Relaxed surfaces of Sc2PtAs (Cmcm)

Miller indices refer to the conventional cell with roughly a = 3.7 Å, b = 20.9 Å, c = 4.0 Å. A slab's termination, or an adsorbate's site, needn't be the most stable one. Unless it was free, the lattice is the bulk crystal's, which may come from another functional.

A (010) slab (2 As, 2 Pt and 4 Sc atoms), relaxed in r2SCAN:
8
Lattice="3.7385 0 0 0 3.962 0 0 0 23.0277" pbc="T T F"
As 0 0.991 7.355
Sc 1.869 2.972 7.769
Sc 0 0.991 10.033
Pt 1.869 2.972 10.546
Pt 1.869 0.991 12.481
Sc 0 2.972 12.995
Sc 1.869 0.991 15.259
As 0 2.972 15.673

A (010) slab with O added as an adsorbate (4 As, 1 O, 4 Pt and 8 Sc atoms), relaxed in r2SCAN with the first 8 atoms held:
17
Lattice="3.7385 3.962 0 -3.7385 3.962 0 0 0 23.0277" pbc="T T F"
As 0 0.991 6.105
As 0 4.953 6.105
Sc -1.869 2.972 6.519
Sc 1.869 2.972 6.519
Sc 0 0.991 8.783
Sc 0 4.953 8.783
Pt -1.869 2.972 9.296
Pt 1.869 2.972 9.296
Pt -1.564 4.956 11.263
Pt 1.564 4.956 11.263
Sc 0 2.703 11.684
Sc 0 7.216 11.728
Sc -1.592 4.848 14.015
Sc 1.592 4.848 14.015
As 0 2.549 14.318
As 0 7.396 14.591
O 0 5.532 14.997

A (010) slab with O added as an adsorbate (4 As, 1 O, 4 Pt and 8 Sc atoms), relaxed in r2SCAN with the first 8 atoms held:
17
Lattice="3.7385 3.962 0 -3.7385 3.962 0 0 0 23.0277" pbc="T T F"
As 0 0.991 6.105
As 0 4.953 6.105
Sc -1.869 2.972 6.519
Sc 1.869 2.972 6.519
Sc 0 0.991 8.783
Sc 0 4.953 8.783
Pt -1.869 2.972 9.296
Pt 1.869 2.972 9.296
Pt 1.869 4.818 11.265
Pt -1.869 5.088 11.267
Sc -0.198 2.972 11.732
Sc 0.198 6.934 11.732
Sc 1.869 4.616 14.061
Sc -1.869 5.317 14.064
As -0.559 2.985 14.469
As 0.559 6.947 14.469
O 1.869 2.986 15.082

A (010) slab (4 As, 4 Pt and 8 Sc atoms), relaxed in r2SCAN with the first 8 atoms held:
16
Lattice="3.7385 3.962 0 -3.7385 3.962 0 0 0 23.0277" pbc="T T F"
As 0 0.991 6.105
As 0 4.953 6.105
Sc -1.869 2.972 6.519
Sc 1.869 2.972 6.519
Sc 0 0.991 8.783
Sc 0 4.953 8.783
Pt -1.869 2.972 9.296
Pt 1.869 2.972 9.296
Pt -1.845 4.956 11.226
Pt 1.845 4.956 11.226
Sc 0 2.96 11.741
Sc 0 6.961 11.745
Sc -1.864 4.953 14.007
Sc 1.864 4.953 14.007
As 0 2.966 14.415
As 0 6.942 14.432
